Relaxed structures: I4/mmm ZrAl3(101) on Fm-3m TiN(100)

3 cells of ZrAl3(101) on 12 of TiN(100), with [13-1] along [01-5]; the film is strained by +1.8% and −0.1% in the plane and −0.3% along its normal. The learned potential PET-MAD placed the film on the substrate, for up to three pairs of terminations. DFT then relaxed up to 6 Å on each side of the interface, with the rest of the substrate held and the rest of the film rigid, and the same atoms of each slab alone.

The interface (54 Al, 72 N, 72 Ti and 18 Zr atoms), relaxed in r2SCAN+rVV10:
216
Lattice="5.9858 8.9787 0 -5.9858 8.9787 0 0 0 38.4" pbc="T T F"
N 0.001 2.993 7.63
N -2.992 5.985 7.63
N 0.001 5.985 7.63
N 2.994 5.985 7.63
N -5.984 8.978 7.63
N -2.991 8.978 7.63
N 0.001 8.978 7.63
N 2.994 8.978 7.63
N -2.992 11.971 7.63
N 0.001 11.971 7.63
N 2.994 11.971 7.63
N 0.001 14.964 7.63
Ti -1.496 4.487 7.812
Ti 1.496 4.487 7.812
Ti -4.489 7.48 7.812
Ti -1.496 7.48 7.812
Ti 1.496 7.48 7.812
Ti 4.489 7.48 7.812
Ti -4.489 10.473 7.812
Ti -1.496 10.473 7.812
Ti 1.497 10.473 7.812
Ti 4.489 10.473 7.812
Ti -1.496 13.466 7.812
Ti 1.496 13.466 7.812
Ti -0.002 2.991 9.813
N -1.497 4.488 9.793
N 1.496 4.488 9.793
Ti -2.995 5.984 9.813
Ti -0.002 5.984 9.813
Ti 2.991 5.984 9.813
N -4.49 7.48 9.793
N -1.497 7.481 9.793
N 1.496 7.481 9.793
N 4.489 7.481 9.793
Ti -2.995 8.977 9.813
Ti -0.002 8.977 9.813
Ti 2.991 8.977 9.813
Ti 5.984 8.977 9.813
N -4.49 10.473 9.793
N -1.497 10.473 9.793
N 1.496 10.473 9.793
N 4.489 10.473 9.793
Ti -2.995 11.969 9.813
Ti -0.002 11.969 9.813
Ti 2.991 11.969 9.813
N -1.497 13.466 9.793
N 1.496 13.466 9.793
Ti -0.002 14.962 9.813
N -0.001 2.992 11.923
Ti -1.499 4.489 11.894
Ti 1.494 4.489 11.894
N -2.993 5.984 11.923
N -0.001 5.984 11.923
N 2.992 5.984 11.923
Ti -4.492 7.482 11.894
Ti -1.499 7.482 11.894
Ti 1.494 7.482 11.894
Ti 4.487 7.482 11.894
N -2.993 8.977 11.923
N -0.001 8.977 11.923
N 2.992 8.977 11.923
N 5.985 8.977 11.923
Ti -4.492 10.475 11.894
Ti -1.499 10.475 11.894
Ti 1.494 10.475 11.894
Ti 4.487 10.475 11.894
N -2.993 11.97 11.923
N -0.001 11.97 11.923
N 2.992 11.97 11.923
Ti -1.499 13.468 11.894
Ti 1.494 13.468 11.894
N -0.001 14.963 11.923
Ti -0.017 2.999 14.019
N -1.5 4.486 13.995
N 1.495 4.492 13.976
Ti -2.989 5.976 14.018
Ti -0.006 5.997 14.041
Ti 2.995 5.997 14.041
N -4.491 7.482 13.967
N -1.493 7.487 14.007
N 1.495 7.491 14.022
N 4.483 7.487 14.007
Ti -2.978 8.977 14.023
Ti 5.968 8.977 14.023
N -4.491 10.475 13.969
N -1.493 10.474 14.014
N 1.495 10.473 14.048
N 4.482 10.473 14.014
Ti -2.979 11.978 14.019
Ti 0.003 11.961 14.041
Ti 2.987 11.961 14.041
N -1.496 13.465 13.995
N 1.495 13.46 13.997
Ti -0.007 14.954 14.018
Ti 0.007 8.983 14.056
Ti 2.983 8.983 14.056
N -0.004 0.005 16.107
N -0.008 2.989 16.089
Ti -1.497 4.483 16.119
Ti 1.495 4.507 16.074
N -2.99 5.984 16.077
N -0.005 6 16.1
N 2.994 6 16.1
Ti -4.491 7.494 16.059
Ti -1.493 7.503 16.14
Ti 4.482 7.504 16.14
N -2.993 8.983 16.107
Ti -4.491 10.47 16.055
Ti -1.489 10.464 16.14
Ti 4.478 10.464 16.14
N -2.989 11.968 16.09
Ti 1.495 13.43 16.112
Ti -1.5 13.462 16.119
N -0.007 14.962 16.076
Ti 1.495 7.507 16.166
N -0.003 8.982 16.209
N 2.993 8.982 16.209
Ti 1.494 10.457 16.243
N -0.005 11.951 16.171
N 2.994 11.951 16.171
Ti -3.057 6.025 18.048
Ti 0.06 15.004 18.047
Ti 0.095 2.947 18.101
Ti 0.017 5.99 18.092
Ti 2.973 5.99 18.092
N -4.491 7.474 18.126
Ti -3.092 11.926 18.101
N -1.48 4.507 18.213
N 1.495 4.502 18.171
Ti -5.926 9.006 18.158
Ti -3.056 9.006 18.158
N -4.491 10.482 18.151
Ti -0.069 11.915 18.25
Ti 3.059 11.915 18.248
N -1.516 13.486 18.212
N 1.495 13.482 18.183
N -1.55 7.457 18.318
N 4.54 7.457 18.318
Ti -0.065 9.034 18.342
Ti 3.055 9.034 18.341
N 1.495 7.45 18.382
N -1.575 10.481 18.354
N 4.565 10.481 18.352
N 1.495 10.472 18.452
Al -1.009 4.439 20.037
Al -1.984 13.417 20.037
Al 1.495 13.448 20.044
Al 1.497 7.134 20.319
Al -2.228 7.236 20.299
Al -0.763 16.212 20.3
Al -4.489 8.657 20.793
Zr 1.497 10.682 20.868
Zr -0.705 1.733 20.972
Zr -2.285 10.71 20.968
Al -0.375 8.671 21.222
Al 3.369 8.671 21.22
Al 1.498 3.82 21.291
Al -0.392 12.824 21.855
Al 3.385 12.824 21.855
Zr -0.454 5.963 22.195
Zr 3.448 5.964 22.195
Zr 1.497 15.038 22.194
Al -2.532 8.192 22.814
Al -0.46 17.171 22.814
Al 1.498 8.128 22.953
Al -4.487 10.359 22.974
Al -0.452 10.435 23.187
Al 3.446 10.434 23.187
Al -0.452 3.399 23.536
Al -2.539 12.377 23.536
Al 1.497 12.407 23.65
Al 1.497 5.487 24.125
Al -2.491 5.564 24.127
Al -0.502 14.542 24.127
Al -4.489 7.721 24.667
Al -0.528 7.728 24.67
Al 3.522 7.728 24.67
Zr -0.487 0.98 25.131
Zr -2.504 9.959 25.131
Zr 1.498 9.946 25.197
Al 1.498 2.968 25.596
Al -0.497 11.946 25.596
Al 3.493 11.946 25.596
Zr -0.499 4.988 26.033
Zr -2.494 13.967 26.033
Zr 1.496 13.967 26.033
Al -2.494 7.263 26.537
Al 1.497 7.263 26.537
Al -0.498 16.241 26.537
Al -4.488 9.4 27.115
Al -0.497 9.4 27.115
Al 3.493 9.4 27.115
Al -0.499 2.481 27.586
Al -2.494 11.46 27.586
Al 1.496 11.46 27.586
Al -2.495 4.528 27.954
Al 1.496 4.528 27.954
Al -0.5 13.507 27.954
Al -4.49 6.767 28.338
Al -0.5 6.767 28.338
Al 3.491 6.767 28.338
Zr -2.493 8.985 29.098
Zr 1.498 8.985 29.098
Zr 5.488 8.985 29.098
Al -4.49 11.082 29.647
Al -0.5 11.082 29.647
Al 3.491 11.082 29.647
Zr -0.5 4.144 29.871
Zr -2.495 13.123 29.871
Zr 1.495 13.123 29.871
Al -2.495 6.148 30.206
Al 1.496 6.148 30.206
Al -0.499 15.127 30.206
Al -4.492 7.657 30.841
Al -0.501 7.657 30.841
Al 3.49 7.657 30.841

The strained slab of I4/mmm ZrAl3(101) alone (54 Al and 18 Zr atoms), relaxed in r2SCAN+rVV10:
72
Lattice="5.9858 8.9787 0 -5.9858 8.9787 0 0 0 25.6" pbc="T T F"
Al -1.351 4.317 7.104
Al -0.75 13.491 7.12
Al 1.886 13.564 7.134
Al -2.521 6.694 7.824
Al -0.437 16.111 7.768
Al 1.469 7.16 7.878
Al -4.379 8.719 8.344
Al -0.61 8.703 8.331
Al 3.493 8.749 8.354
Zr -0.49 1.891 8.699
Zr -2.46 10.917 8.74
Zr 1.45 10.897 8.676
Al 1.484 3.929 8.951
Al -2.534 3.882 9.387
Al -0.486 12.805 9.539
Zr 3.519 5.952 9.601
Zr -0.485 5.961 9.67
Zr 1.448 14.922 9.728
Al -2.493 8.164 10.25
Al 1.495 8.212 10.301
Al -0.493 17.169 10.255
Al -0.506 10.298 10.692
Al 3.487 10.348 10.661
Al -4.479 10.369 10.658
Al -0.432 3.462 11.105
Al -2.579 12.444 11.131
Al 1.521 12.405 11.189
Al -2.485 5.59 11.643
Al 1.514 5.586 11.599
Al -0.526 14.606 11.663
Al -4.484 7.75 12.146
Al 3.495 7.739 12.135
Al -0.507 7.73 12.152
Zr -0.489 1.001 12.66
Zr -2.501 9.975 12.682
Zr 1.503 9.963 12.682
Al 1.501 2.996 13.116
Al -0.495 11.974 13.116
Al 3.496 11.975 13.116
Zr -0.496 5.017 13.553
Zr -2.492 13.995 13.553
Zr 1.499 13.995 13.553
Al -2.491 7.291 14.057
Al 1.5 7.291 14.057
Al -0.496 16.27 14.057
Al -4.485 9.428 14.635
Al -0.495 9.428 14.635
Al 3.496 9.428 14.635
Al -0.496 2.509 15.106
Al -2.492 11.488 15.106
Al 1.499 11.488 15.106
Al -2.492 4.556 15.474
Al 1.498 4.556 15.474
Al -0.497 13.535 15.474
Al -4.488 6.796 15.858
Al -0.497 6.796 15.858
Al 3.493 6.796 15.858
Zr -2.491 9.013 16.618
Zr 1.5 9.013 16.618
Zr 5.491 9.013 16.618
Al -4.488 11.11 17.167
Al -0.497 11.11 17.167
Al 3.493 11.11 17.167
Zr -0.498 4.173 17.391
Zr -2.493 13.151 17.391
Zr 1.498 13.151 17.391
Al -2.492 6.176 17.726
Al 1.498 6.176 17.726
Al -0.497 15.155 17.726
Al -4.489 7.685 18.361
Al -0.498 7.685 18.361
Al 3.492 7.685 18.361

The interface (54 Al, 72 N, 72 Ti and 18 Zr atoms), relaxed in r2SCAN+rVV10:
216
Lattice="5.9858 8.9787 0 -5.9858 8.9787 0 0 0 38.4" pbc="T T F"
N 0.001 2.993 7.504
N -2.992 5.985 7.504
N 0.001 5.985 7.504
N 2.994 5.985 7.504
N -5.984 8.978 7.504
N -2.991 8.978 7.504
N 0.001 8.978 7.504
N 2.994 8.978 7.504
N -2.992 11.971 7.504
N 0.001 11.971 7.504
N 2.994 11.971 7.504
N 0.001 14.964 7.504
Ti -1.496 4.487 7.686
Ti 1.496 4.487 7.686
Ti -4.489 7.48 7.686
Ti -1.496 7.48 7.686
Ti 1.496 7.48 7.686
Ti 4.489 7.48 7.686
Ti -4.489 10.473 7.686
Ti -1.496 10.473 7.686
Ti 1.497 10.473 7.686
Ti 4.489 10.473 7.686
Ti -1.496 13.466 7.686
Ti 1.496 13.466 7.686
Ti -0.002 2.991 9.687
N -1.497 4.488 9.667
N 1.496 4.488 9.667
Ti -2.995 5.984 9.687
Ti -0.002 5.984 9.687
Ti 2.991 5.984 9.687
N -4.49 7.48 9.667
N -1.497 7.481 9.667
N 1.496 7.481 9.667
N 4.489 7.481 9.667
Ti -2.995 8.977 9.687
Ti -0.002 8.977 9.687
Ti 2.991 8.977 9.687
Ti 5.984 8.977 9.687
N -4.49 10.473 9.667
N -1.497 10.473 9.667
N 1.496 10.473 9.667
N 4.489 10.473 9.667
Ti -2.995 11.969 9.687
Ti -0.002 11.969 9.687
Ti 2.991 11.969 9.687
N -1.497 13.466 9.667
N 1.496 13.466 9.667
Ti -0.002 14.962 9.687
N -0.001 2.992 11.797
Ti -1.499 4.489 11.767
Ti 1.494 4.489 11.767
N -2.993 5.984 11.797
N -0.001 5.984 11.797
N 2.992 5.984 11.797
Ti -4.492 7.482 11.767
Ti -1.499 7.482 11.767
Ti 1.494 7.482 11.767
Ti 4.487 7.482 11.767
N -2.993 8.977 11.797
N -0.001 8.977 11.797
N 2.992 8.977 11.797
N 5.985 8.977 11.797
Ti -4.492 10.475 11.767
Ti -1.499 10.475 11.767
Ti 1.494 10.475 11.767
Ti 4.487 10.475 11.767
N -2.993 11.97 11.797
N -0.001 11.97 11.797
N 2.992 11.97 11.797
Ti -1.499 13.468 11.767
Ti 1.494 13.468 11.767
N -0.001 14.963 11.797
N 4.488 7.481 13.847
N 4.487 10.473 13.844
N -1.499 13.469 13.845
Ti -0.001 3.004 13.9
N -1.498 4.498 13.896
N 1.493 4.495 13.881
Ti -2.978 5.995 13.889
Ti -0.019 5.995 13.889
Ti 2.981 5.988 13.9
N -4.483 7.476 13.897
N -1.498 7.475 13.937
N 1.486 7.476 13.897
Ti -5.979 8.971 13.888
Ti -2.986 8.964 13.927
Ti -0.011 8.964 13.927
Ti 2.982 8.971 13.888
N -4.487 10.467 13.863
N -1.498 10.462 13.87
N 1.49 10.467 13.863
Ti -2.989 11.959 13.886
Ti -0.008 11.96 13.886
Ti 2.99 11.983 13.9
N 1.496 13.474 13.881
Ti 0.008 14.966 13.9
Ti 4.487 7.473 15.936
Ti 4.487 10.501 15.937
N -3.006 11.966 15.928
N 0.01 11.966 15.928
Ti -1.498 13.477 15.943
N -0.006 3.013 15.954
Ti 1.494 4.512 16.024
N 2.986 5.986 15.998
Ti -4.478 7.462 16.023
Ti 1.481 7.462 16.022
N 2.99 8.969 15.97
Ti -1.499 10.42 15.971
Ti -4.505 10.463 15.97
Ti 1.508 10.463 15.97
N 2.995 11.992 15.954
Ti 1.495 13.49 16.024
N 0.004 14.964 15.998
N -0.001 17.948 15.97
Ti -1.498 4.535 16.058
N -2.995 5.992 16.09
N -0.002 5.992 16.09
N -2.995 8.945 16.074
N -0.001 8.945 16.073
Ti -1.498 7.451 16.156
Ti 0.026 2.976 17.935
Ti -2.951 11.923 17.892
Ti -0.046 11.924 17.892
Ti 2.963 11.955 17.935
Ti 3.051 6.013 18.04
N 4.487 7.503 18.048
Ti 3.061 8.964 17.985
Ti 5.913 8.964 17.985
N 4.488 10.467 18.017
N -1.498 13.422 18.029
Ti -0.062 14.992 18.041
Ti -3.073 8.952 18.134
Ti 0.076 8.952 18.133
N -4.525 10.463 18.11
N -1.498 10.473 18.135
N 1.528 10.463 18.11
N -1.498 4.445 18.203
N 1.58 4.455 18.154
N -4.572 7.495 18.242
N 1.575 7.495 18.241
N 1.409 13.433 18.153
Ti -3.073 5.997 18.32
Ti 0.076 5.997 18.319
N -1.498 7.498 18.355
Al 0.682 1.595 20.097
Al 2.311 10.574 20.098
Al -1.498 10.767 20.05
Zr 2.238 4.06 20.312
Zr 0.753 13.038 20.312
Zr -1.498 3.871 20.367
Al -1.497 14.889 20.721
Zr -1.498 7.837 20.813
Zr 2.276 7.817 20.87
Zr 0.715 16.796 20.869
Al -3.367 5.827 21.075
Al 0.372 5.827 21.075
Al 4.489 10.095 21.696
Al -3.408 10.126 21.77
Al 0.414 10.126 21.77
Al -1.497 12.507 22.15
Al 0.475 3.33 22.318
Al 2.517 12.309 22.318
Al 2.505 5.513 22.696
Al 0.486 14.492 22.696
Al -1.497 5.453 22.813
Al 4.489 7.613 22.98
Al -3.445 7.623 23.12
Al 0.45 7.623 23.12
Al -5.493 9.667 23.617
Al 2.499 9.667 23.617
Al -1.497 9.699 23.68
Zr -1.497 2.933 24.218
Zr -3.465 11.946 24.167
Zr 0.472 11.946 24.167
Al 0.51 5 24.648
Al -1.498 13.994 24.64
Al 2.48 13.979 24.648
Zr -1.498 7.022 25.125
Zr 2.499 7.027 25.062
Zr 0.491 16.005 25.062
Al -3.491 9.242 25.6
Al 0.5 9.242 25.6
Al 4.49 9.242 25.6
Al 0.5 2.368 26.064
Al -1.495 11.347 26.064
Al 2.495 11.347 26.064
Al -1.499 4.531 26.584
Al 2.491 4.531 26.584
Al 0.496 13.509 26.584
Al -3.495 6.646 27.091
Al 0.495 6.646 27.091
Al -1.5 15.625 27.091
Al -5.488 8.78 27.546
Al -1.498 8.78 27.546
Al 2.493 8.78 27.546
Zr -3.492 11.01 28
Zr 0.498 11.01 28
Zr 4.489 11.01 28
Al 0.496 4.032 28.518
Al -1.5 13.011 28.518
Al 2.491 13.011 28.518
Zr -1.499 6.077 29.019
Zr 2.491 6.077 29.019
Zr 0.496 15.055 29.019
Al -3.496 8.367 29.402
Al 0.494 8.367 29.402
Al 4.485 8.367 29.402
Al 0.494 1.456 29.975
Al -1.501 10.435 29.975
Al 2.489 10.435 29.975
Al -1.498 3.463 30.529
Al -3.494 12.442 30.529
Al 0.497 12.442 30.529
Al -3.497 5.247 30.951
Al 0.493 5.247 30.951
Al -1.502 14.226 30.951

The strained slab of I4/mmm ZrAl3(101) alone (54 Al and 18 Zr atoms), relaxed in r2SCAN+rVV10:
72
Lattice="5.9858 8.9787 0 -5.9858 8.9787 0 0 0 24" pbc="T T F"
Al 0.499 1.639 6.527
Al -1.496 10.618 6.527
Al 2.494 10.618 6.527
Zr -1.496 3.767 6.8
Zr 2.494 3.767 6.8
Zr 0.499 12.746 6.8
Al -3.492 5.822 7.148
Al 0.499 5.822 7.148
Al -1.496 14.801 7.148
Zr -1.496 7.858 7.65
Zr 2.494 7.858 7.65
Zr 0.499 16.837 7.65
Al -3.491 10.101 8.254
Al 0.499 10.101 8.254
Al 4.49 10.101 8.254
Al 0.499 3.316 8.706
Al -1.496 12.295 8.706
Al 2.494 12.295 8.706
Al -1.496 5.421 9.116
Al 2.494 5.421 9.116
Al 0.499 14.4 9.116
Al -3.492 7.556 9.621
Al 0.499 7.556 9.621
Al 4.489 7.556 9.621
Al -5.486 9.652 10.129
Al -1.496 9.652 10.129
Al 2.495 9.652 10.129
Zr -1.496 2.95 10.68
Zr -3.491 11.929 10.68
Zr 0.499 11.929 10.68
Al 0.498 4.953 11.133
Al -1.497 13.932 11.133
Al 2.494 13.932 11.133
Zr -1.497 6.963 11.551
Zr 2.494 6.963 11.551
Zr 0.498 15.941 11.551
Al -3.49 9.2 12.088
Al 0.501 9.2 12.088
Al 4.491 9.2 12.088
Al 0.501 2.326 12.552
Al -1.494 11.305 12.552
Al 2.496 11.305 12.552
Al -1.499 4.488 13.072
Al 2.492 4.488 13.072
Al 0.497 13.467 13.072
Al -3.494 6.604 13.579
Al 0.496 6.604 13.579
Al -1.499 15.582 13.579
Al -5.487 8.737 14.035
Al -1.497 8.737 14.035
Al 2.494 8.737 14.035
Zr -3.491 10.967 14.488
Zr 0.499 10.967 14.488
Zr 4.49 10.967 14.488
Al 0.497 3.99 15.007
Al -1.499 12.968 15.007
Al 2.492 12.969 15.007
Zr -1.498 6.034 15.508
Zr 2.492 6.034 15.508
Zr 0.497 15.013 15.508
Al -3.495 8.324 15.891
Al 0.495 8.324 15.891
Al 4.486 8.324 15.891
Al 0.495 1.413 16.463
Al -1.501 10.392 16.463
Al 2.49 10.392 16.463
Al -1.497 3.421 17.018
Al -3.493 12.399 17.018
Al 0.498 12.399 17.018
Al 0.494 5.205 17.439
Al -1.501 14.183 17.439
Al 2.49 14.183 17.439

The interface (54 Al, 72 N, 72 Ti and 18 Zr atoms), relaxed in r2SCAN+rVV10:
216
Lattice="5.9858 8.9787 0 -5.9858 8.9787 0 0 0 38.4" pbc="T T F"
N 0.001 2.993 7.461
N -2.992 5.985 7.461
N 0.001 5.985 7.461
N 2.994 5.985 7.461
N -5.984 8.978 7.461
N -2.991 8.978 7.461
N 0.001 8.978 7.461
N 2.994 8.978 7.461
N -2.992 11.971 7.461
N 0.001 11.971 7.461
N 2.994 11.971 7.461
N 0.001 14.964 7.461
Ti -1.496 4.487 7.644
Ti 1.496 4.487 7.644
Ti -4.489 7.48 7.644
Ti -1.496 7.48 7.644
Ti 1.496 7.48 7.644
Ti 4.489 7.48 7.644
Ti -4.489 10.473 7.644
Ti -1.496 10.473 7.644
Ti 1.497 10.473 7.644
Ti 4.489 10.473 7.644
Ti -1.496 13.466 7.644
Ti 1.496 13.466 7.644
Ti -0.002 2.991 9.645
N -1.497 4.488 9.624
N 1.496 4.488 9.624
Ti -2.995 5.984 9.645
Ti -0.002 5.984 9.645
Ti 2.991 5.984 9.645
N -4.49 7.48 9.624
N -1.497 7.481 9.624
N 1.496 7.481 9.624
N 4.489 7.481 9.624
Ti -2.995 8.977 9.645
Ti -0.002 8.977 9.645
Ti 2.991 8.977 9.645
Ti 5.984 8.977 9.645
N -4.49 10.473 9.624
N -1.497 10.473 9.624
N 1.496 10.473 9.624
N 4.489 10.473 9.624
Ti -2.995 11.969 9.645
Ti -0.002 11.969 9.645
Ti 2.991 11.969 9.645
N -1.497 13.466 9.624
N 1.496 13.466 9.624
Ti -0.002 14.962 9.645
Ti -1.499 4.489 11.725
Ti 1.494 4.489 11.725
Ti -4.492 7.482 11.725
Ti -1.499 7.482 11.725
Ti 1.494 7.482 11.725
Ti 4.487 7.482 11.725
Ti -4.492 10.475 11.725
Ti -1.499 10.475 11.725
Ti 1.494 10.475 11.725
Ti 4.487 10.475 11.725
Ti -1.499 13.468 11.725
Ti 1.494 13.468 11.725
N -0.001 2.992 11.754
N -2.993 5.984 11.754
N -0.001 5.984 11.754
N 2.992 5.984 11.754
N -2.993 8.977 11.754
N -0.001 8.977 11.754
N 2.992 8.977 11.754
N 5.985 8.977 11.754
N -2.993 11.97 11.754
N -0.001 11.97 11.754
N 2.992 11.97 11.754
N -0.001 14.963 11.754
N -1.495 4.492 13.835
Ti -2.977 5.985 13.847
N -4.491 7.482 13.801
N -1.494 7.481 13.85
N 4.483 7.481 13.85
N -4.491 10.478 13.815
N -1.496 10.472 13.817
N 1.495 10.464 13.816
N 4.485 10.472 13.817
Ti -0.007 11.963 13.847
Ti 2.996 11.963 13.847
N -1.502 13.471 13.835
N 1.495 13.465 13.796
Ti -0.019 14.964 13.846
Ti 0.004 3.006 13.875
N 1.495 4.497 13.863
Ti 0.012 5.986 13.874
Ti 2.977 5.986 13.874
N 1.495 7.477 13.877
Ti -2.988 8.984 13.852
Ti 0.004 8.964 13.876
Ti 2.985 8.964 13.876
Ti 5.977 8.984 13.852
Ti -3 11.985 13.875
N -2.994 5.993 15.915
Ti -4.492 7.491 15.892
N -2.993 8.982 15.945
N 5.982 8.982 15.945
Ti 1.494 10.428 15.911
Ti -4.492 10.507 15.92
Ti -1.492 10.464 15.917
Ti 4.481 10.464 15.917
N 0.003 11.96 15.916
N 2.985 11.96 15.916
Ti 1.494 13.475 15.897
N -0.003 14.971 15.915
N -0.007 2.996 15.975
Ti -1.49 4.494 15.973
Ti 1.494 4.51 16.035
N -0.004 5.991 16.045
N 2.993 5.991 16.045
Ti -1.494 7.477 15.987
Ti 4.483 7.477 15.987
N -0.005 8.955 16.003
N 2.994 8.955 16.002
N -2.99 11.975 15.974
Ti -1.507 13.473 15.973
Ti 1.494 7.458 16.069
Ti -3.074 6.006 17.934
N -4.491 7.511 17.94
Ti 0.076 11.892 17.913
Ti 2.912 11.893 17.913
N 1.495 13.452 17.944
Ti 0.077 14.985 17.934
Ti -0.076 2.909 17.997
Ti -5.937 9.01 17.97
Ti -3.045 9.01 17.97
N -1.489 10.477 18.025
N 1.495 10.459 18.036
N 4.478 10.477 18.025
Ti -2.92 11.887 17.997
N -1.561 4.459 18.073
N 1.495 4.451 18.117
Ti -0.051 9.022 18.073
Ti 3.04 9.022 18.073
N -4.491 10.488 18.055
N -1.436 13.438 18.073
Ti -0.088 6.051 18.18
Ti 3.077 6.051 18.18
N -1.588 7.505 18.193
N 4.577 7.505 18.193
N 1.495 7.498 18.269
Al 1.495 4.092 20.001
Al -2.154 4.294 19.957
Al -0.842 13.273 19.957
Al 1.495 14.523 20.421
Zr -2.265 7.556 20.556
Zr 1.495 7.68 20.595
Zr -0.731 16.534 20.556
Al -4.491 9.705 20.756
Al -0.33 5.608 21.012
Al 3.319 5.608 21.012
Al -0.48 9.802 21.073
Al 3.47 9.802 21.073
Zr 1.495 11.864 21.573
Zr -0.449 2.839 21.731
Zr -2.547 11.817 21.731
Al -2.581 5.046 22.433
Al -0.415 14.025 22.433
Al -4.491 7.292 22.544
Al 1.495 4.874 22.638
Al -0.465 7.488 22.777
Al 3.456 7.488 22.777
Al -2.523 9.305 23.026
Al 5.513 9.305 23.026
Al 1.495 9.392 23.073
Al -0.487 11.386 23.616
Al 3.477 11.386 23.616
Al 1.495 2.318 23.659
Al -0.57 4.597 24.213
Al 1.495 13.538 24.221
Al -2.426 13.575 24.213
Zr -2.508 6.881 24.64
Zr -0.486 15.859 24.64
Zr 1.496 6.882 24.699
Al -4.491 8.861 25.11
Al -0.506 8.894 25.129
Al 3.496 8.894 25.129
Zr -0.501 1.89 25.591
Zr -2.496 10.868 25.591
Zr 1.494 10.868 25.591
Al -2.496 4.132 26.094
Al 1.495 4.132 26.094
Al -0.5 13.111 26.094
Al -0.498 6.274 26.563
Al 3.492 6.274 26.563
Al 1.497 15.252 26.563
Al -2.495 8.4 27.103
Al 1.496 8.4 27.103
Al 5.486 8.4 27.103
Al -4.493 10.488 27.597
Al -0.502 10.488 27.597
Al 3.488 10.488 27.597
Al -0.502 3.674 28.012
Al -2.497 12.653 28.012
Al 1.494 12.653 28.012
Zr -2.495 5.882 28.455
Zr 1.495 5.882 28.455
Zr -0.5 14.86 28.455
Al -4.492 7.915 29.113
Al -0.501 7.915 29.113
Al 3.489 7.915 29.113
Zr -0.502 0.976 29.543
Zr -2.498 9.955 29.543
Zr 1.493 9.955 29.543
Al 1.494 3.238 29.886
Al -0.501 12.216 29.886
Al 3.49 12.216 29.886
Al -0.503 5.239 30.406
Al 3.487 5.239 30.406
Al 1.492 14.218 30.406
Al -2.492 7.327 30.974
Al 1.498 7.327 30.974
Al -0.497 16.306 30.974

The strained slab of I4/mmm ZrAl3(101) alone (54 Al and 18 Zr atoms), relaxed in r2SCAN+rVV10:
72
Lattice="5.9858 8.9787 0 -5.9858 8.9787 0 0 0 25.6" pbc="T T F"
Al -2.494 4.095 7.286
Al 1.497 4.095 7.286
Al -0.499 13.073 7.286
Al -0.499 5.653 7.751
Al 3.492 5.653 7.751
Al 1.497 14.632 7.751
Zr -2.494 7.657 8.158
Zr 1.497 7.657 8.158
Zr -0.499 16.636 8.158
Al -4.489 9.733 8.498
Al -0.499 9.733 8.498
Al 3.492 9.733 8.498
Zr -0.499 2.852 9.024
Zr -2.494 11.831 9.024
Zr 1.497 11.831 9.024
Al -2.494 5.061 9.737
Al 1.497 5.061 9.737
Al -0.498 14.04 9.737
Al -4.489 7.263 10.09
Al -0.498 7.263 10.09
Al 3.492 7.263 10.09
Al -2.494 9.334 10.487
Al 1.497 9.334 10.487
Al 5.487 9.334 10.487
Al 1.496 2.444 10.998
Al -0.499 11.423 10.998
Al 3.492 11.423 10.998
Al -0.499 4.575 11.543
Al -2.494 13.554 11.543
Al 1.497 13.554 11.543
Zr -2.493 6.864 12.034
Zr 1.497 6.864 12.034
Zr -0.498 15.842 12.034
Al -4.489 8.876 12.487
Al -0.499 8.876 12.487
Al 3.492 8.876 12.487
Zr -0.499 1.891 12.96
Zr -2.495 10.869 12.96
Zr 1.496 10.869 12.96
Al -2.494 4.133 13.463
Al 1.496 4.133 13.463
Al -0.499 13.112 13.463
Al -0.497 6.275 13.932
Al 3.494 6.275 13.932
Al 1.499 15.253 13.932
Al -2.493 8.402 14.473
Al 1.497 8.402 14.473
Al 5.488 8.402 14.473
Al -4.491 10.489 14.966
Al -0.5 10.489 14.966
Al 3.49 10.489 14.966
Al -0.5 3.675 15.381
Al -2.495 12.654 15.381
Al 1.495 12.654 15.381
Zr -2.494 5.883 15.824
Zr 1.497 5.883 15.824
Zr -0.499 14.861 15.824
Al -4.49 7.916 16.483
Al -0.5 7.916 16.483
Al 3.491 7.916 16.483
Zr -0.501 0.977 16.912
Zr -2.496 9.956 16.912
Zr 1.494 9.956 16.912
Al 1.496 3.239 17.256
Al -0.499 12.217 17.256
Al 3.491 12.217 17.256
Al -0.501 5.24 17.775
Al 3.489 5.24 17.775
Al 1.494 14.219 17.775
Al -2.49 7.328 18.344
Al 1.5 7.328 18.344
Al -0.495 16.307 18.344
